Relaxed structures: Fm-3m TiC(100) on Imma Zn2SnO4(001) [spinel (100)]

4 cells of TiC(100) on 1 of Zn2SnO4(001), with [01-1] along [100]; the film is strained by +1.9% and −2.2% in the plane and +0.2% along its normal. The learned potential PET-MAD placed the film on the substrate, for up to three pairs of terminations. DFT then relaxed up to 6 Å on each side of the interface, with the rest of the substrate held and the rest of the film rigid, and the same atoms of each slab alone.

The interface (24 C, 48 O, 12 Sn, 24 Ti and 24 Zn atoms), relaxed in r2SCAN+rVV10:
132
Lattice="5.9844 0 0 0 6.236 0 0 0 50.4" pbc="T T F"
Zn 2.978 4.676 6.631
O 5.98 0.123 6.88
O 5.983 2.992 6.881
Zn 1.309 1.557 7.023
Zn 4.669 1.558 7.017
O 2.989 0.202 7.07
O 2.989 2.913 7.068
Zn 5.981 4.676 7.746
O 1.63 4.675 9.106
O 4.353 4.677 9.109
Sn 2.992 0.018 9.18
O 1.607 1.558 9.182
O 4.376 1.558 9.183
Sn 2.992 3.098 9.179
Zn 0.001 1.558 10.38
O 2.992 3.232 11.212
O 2.992 6.123 11.213
Zn 1.496 4.677 11.307
Zn 4.488 4.677 11.307
O 0 3.224 11.434
O 0 6.13 11.434
Zn 2.992 1.559 12.25
Sn 0 0 13.472
O 1.399 1.559 13.477
O 4.585 1.559 13.477
Sn 0 3.118 13.472
O 1.399 4.677 13.466
O 4.585 4.677 13.466
Zn 2.992 4.677 14.693
O 0 0.106 15.51
O 0 3.013 15.51
Zn 1.496 1.559 15.636
Zn 4.488 1.559 15.636
O 2.992 0.106 15.763
O 2.992 3.013 15.763
Zn 0 4.677 16.58
Sn 2.992 0 17.801
O 1.593 1.559 17.796
O 4.391 1.559 17.796
Sn 2.992 3.118 17.801
O 1.593 4.677 17.807
O 4.391 4.677 17.807
Zn 0 1.559 19.023
O 2.992 3.224 19.84
O 2.992 6.13 19.84
Zn 1.496 4.677 19.966
Zn 4.488 4.677 19.966
O 0 3.224 20.093
O 0 6.13 20.093
Zn 2.992 1.559 20.909
Sn 0 0 22.131
O 1.399 1.559 22.137
O 4.585 1.559 22.137
Sn 0 3.118 22.131
O 1.399 4.677 22.125
O 4.585 4.677 22.125
Zn 2.992 4.677 23.353
O 0 0.106 24.169
O 0 3.013 24.169
Zn 1.496 1.559 24.296
Zn 4.488 1.559 24.296
O 2.992 0.106 24.423
O 2.992 3.013 24.423
Zn 0 4.677 25.239
O 1.601 1.559 26.438
O 4.385 1.559 26.438
Sn 2.993 3.121 26.454
O 1.596 4.677 26.464
O 4.389 4.677 26.463
Sn 2.993 6.233 26.454
Zn 0 1.559 27.635
O 2.993 3.22 28.488
O 2.993 6.134 28.488
Zn 1.515 4.677 28.633
Zn 4.471 4.677 28.633
O 0.001 3.221 28.704
O 0.001 6.133 28.704
Zn 2.994 1.559 29.566
Sn 0.002 0.012 30.723
Sn 0.002 3.107 30.723
O 1.407 1.559 30.78
O 4.58 1.559 30.78
O 1.368 4.677 30.789
O 4.619 4.677 30.789
C 0.002 0.009 32.95
C 2.994 0.002 33.001
Ti 1.542 1.559 33.016
Ti 4.447 1.559 33.016
C 0.002 3.11 32.95
C 2.994 3.117 33.001
Ti 1.547 4.677 32.968
Ti 4.442 4.677 32.968
C 1.494 1.56 35.135
C 4.494 1.56 35.135
Ti 0.002 3.123 35.135
C 1.494 4.678 35.127
C 4.495 4.678 35.127
Ti 0.002 6.231 35.135
Ti 2.994 3.123 35.161
Ti 2.994 6.232 35.161
C 0.002 0.001 37.298
C 2.994 0 37.301
Ti 1.495 1.56 37.303
Ti 4.494 1.56 37.303
C 0.002 3.119 37.298
C 2.994 3.119 37.301
Ti 1.495 4.678 37.303
Ti 4.494 4.678 37.303
Ti 0.002 0.002 39.462
Ti 2.994 0.002 39.462
C 1.499 1.558 39.47
C 4.491 1.558 39.47
Ti 0.002 3.12 39.462
Ti 2.994 3.12 39.462
C 1.499 4.676 39.47
C 4.491 4.676 39.47
Ti 1.498 1.56 41.607
Ti 4.49 1.56 41.607
C 0.001 3.117 41.624
C 2.993 3.117 41.624
Ti 1.498 4.678 41.607
Ti 4.49 4.678 41.607
C 0.001 6.235 41.624
C 2.993 6.235 41.624
Ti 0.001 0 43.697
Ti 2.993 0 43.697
Ti 0.001 3.118 43.697
Ti 2.993 3.118 43.697
C 1.498 1.559 43.799
C 4.49 1.559 43.799
C 1.498 4.677 43.799
C 4.49 4.677 43.799

The strained slab of Fm-3m TiC(100) alone (24 C and 24 Ti atoms), relaxed in r2SCAN+rVV10:
48
Lattice="5.9844 0 0 0 6.236 0 0 0 24" pbc="T T F"
C 1.603 1.56 6.569
C 4.595 1.56 6.569
C 1.603 4.678 6.569
C 4.595 4.678 6.569
Ti 0.107 0.001 6.671
Ti 3.099 0.001 6.671
Ti 0.107 3.119 6.671
Ti 3.099 3.119 6.671
C 0.107 0.001 8.747
C 3.099 0.001 8.747
C 0.107 3.119 8.747
C 3.099 3.119 8.747
Ti 1.603 1.56 8.776
Ti 4.595 1.56 8.776
Ti 1.603 4.678 8.776
Ti 4.595 4.678 8.776
Ti 0.107 0.001 10.924
Ti 3.099 0.001 10.924
C 1.603 1.559 10.909
C 4.595 1.559 10.909
Ti 0.107 3.119 10.924
Ti 3.099 3.118 10.924
C 1.603 4.677 10.909
C 4.595 4.677 10.909
Ti 1.603 1.56 13.078
Ti 4.596 1.56 13.078
C 0.108 3.117 13.086
C 3.1 3.117 13.086
Ti 1.603 4.678 13.078
Ti 4.596 4.678 13.078
C 0.108 6.235 13.086
C 3.1 6.235 13.086
Ti 0.107 0.001 15.223
Ti 3.099 0.001 15.223
C 1.602 1.558 15.24
C 4.595 1.558 15.24
Ti 0.107 3.119 15.223
Ti 3.099 3.119 15.223
C 1.602 4.676 15.24
C 4.595 4.676 15.24
Ti 1.602 1.559 17.313
Ti 4.595 1.559 17.313
Ti 1.602 4.677 17.313
Ti 4.595 4.677 17.313
C 0.107 0 17.415
C 3.099 0 17.415
C 0.107 3.118 17.415
C 3.099 3.118 17.415

The interface (24 C, 48 O, 12 Sn, 24 Ti and 24 Zn atoms), relaxed in r2SCAN+rVV10:
132
Lattice="5.9844 0 0 0 6.236 0 0 0 50.4" pbc="T T F"
O 1.336 4.676 6.746
O 4.644 4.676 6.742
O 1.316 1.557 6.808
O 4.663 1.557 6.807
Sn 5.982 3.121 6.955
Sn 5.983 6.23 6.954
Zn 2.992 4.674 7.923
Zn 4.455 1.558 8.949
O 5.979 0.104 8.961
Zn 1.52 1.557 8.954
O 5.981 3.012 8.961
O 2.989 0.082 9.076
O 2.988 3.032 9.077
Zn -0.001 4.676 9.987
O 1.601 1.558 11.121
O 4.383 1.558 11.123
Sn 2.993 3.117 11.127
Sn 2.992 6.235 11.127
O 1.602 4.675 11.167
O 4.38 4.677 11.167
Zn 0 1.559 12.351
O 2.992 3.224 13.167
O 2.992 6.13 13.167
Zn 1.496 4.677 13.294
Zn 4.488 4.677 13.294
O 0 3.224 13.421
O 0 6.13 13.421
Zn 2.992 1.559 14.237
Sn 0 0 15.459
O 1.399 1.559 15.464
O 4.585 1.559 15.464
Sn 0 3.118 15.459
O 1.399 4.677 15.453
O 4.585 4.677 15.453
Zn 2.992 4.677 16.68
O 0 0.106 17.497
O 0 3.013 17.497
Zn 1.496 1.559 17.623
Zn 4.488 1.559 17.623
O 2.992 0.106 17.75
O 2.992 3.013 17.75
Zn 0 4.677 18.567
Sn 2.992 0 19.788
O 1.593 1.559 19.783
O 4.391 1.559 19.783
Sn 2.992 3.118 19.788
O 1.593 4.677 19.794
O 4.391 4.677 19.794
Zn 0 1.559 21.01
O 2.992 3.224 21.826
O 2.992 6.13 21.826
Zn 1.496 4.677 21.953
Zn 4.488 4.677 21.953
O 0 3.224 22.08
O 0 6.13 22.08
Zn 2.992 1.559 22.896
Sn 0 0 24.118
O 1.399 1.559 24.124
O 4.585 1.559 24.124
Sn 0 3.118 24.118
O 1.399 4.677 24.112
O 4.585 4.677 24.112
Zn 2.992 4.677 25.34
O 0 0.11 26.155
O 0 3.008 26.155
Zn 1.486 1.559 26.282
Zn 4.476 1.559 26.252
O 2.975 0.111 26.393
O 2.976 3.007 26.393
Zn 0.015 4.677 27.226
O 4.361 1.56 28.374
Sn 3.002 3.148 28.419
O 1.606 4.678 28.431
Sn 3.002 6.207 28.419
O 1.626 1.56 28.547
O 4.416 4.677 28.457
Zn 5.785 1.56 29.672
O 3.036 3.239 30.457
O 3.036 6.117 30.457
O 0.096 3.168 30.724
Zn 1.494 4.678 30.717
Zn 4.641 4.678 30.705
O 0.096 6.187 30.724
Zn 2.108 1.56 30.918
Ti 0.098 0.019 32.787
Ti 0.098 3.101 32.787
C 1.621 1.56 32.862
C 4.584 1.56 32.875
C 1.62 4.678 32.862
C 4.584 4.678 32.856
Ti 3.124 3.129 32.954
Ti 3.124 6.227 32.954
C 0.115 0.003 35.017
Ti 1.598 1.56 35.035
Ti 4.619 1.56 35.038
C 0.115 3.117 35.017
C 3.106 3.122 35.023
Ti 1.594 4.678 35.024
Ti 4.62 4.678 35.037
C 3.106 6.235 35.023
Ti 0.116 0 37.191
Ti 3.106 0 37.19
C 1.612 1.56 37.185
C 4.601 1.56 37.19
Ti 0.116 3.12 37.191
Ti 3.106 3.12 37.19
C 1.611 4.678 37.188
C 4.602 4.678 37.185
Ti 1.61 1.561 39.35
Ti 4.603 1.561 39.35
Ti 1.61 4.679 39.35
Ti 4.603 4.679 39.35
C 0.115 0 39.358
C 3.107 0 39.358
C 0.115 3.118 39.358
C 3.107 3.118 39.358
Ti 0.114 0.002 41.495
Ti 3.106 0.002 41.495
C 1.609 1.559 41.512
C 4.602 1.559 41.512
Ti 0.114 3.12 41.495
Ti 3.106 3.12 41.495
C 1.609 4.677 41.512
C 4.602 4.677 41.512
Ti 1.609 1.56 43.585
Ti 4.602 1.56 43.585
Ti 1.609 4.678 43.585
Ti 4.602 4.678 43.585
C 0.114 0 43.686
C 3.106 0 43.686
C 0.114 3.119 43.686
C 3.106 3.119 43.686
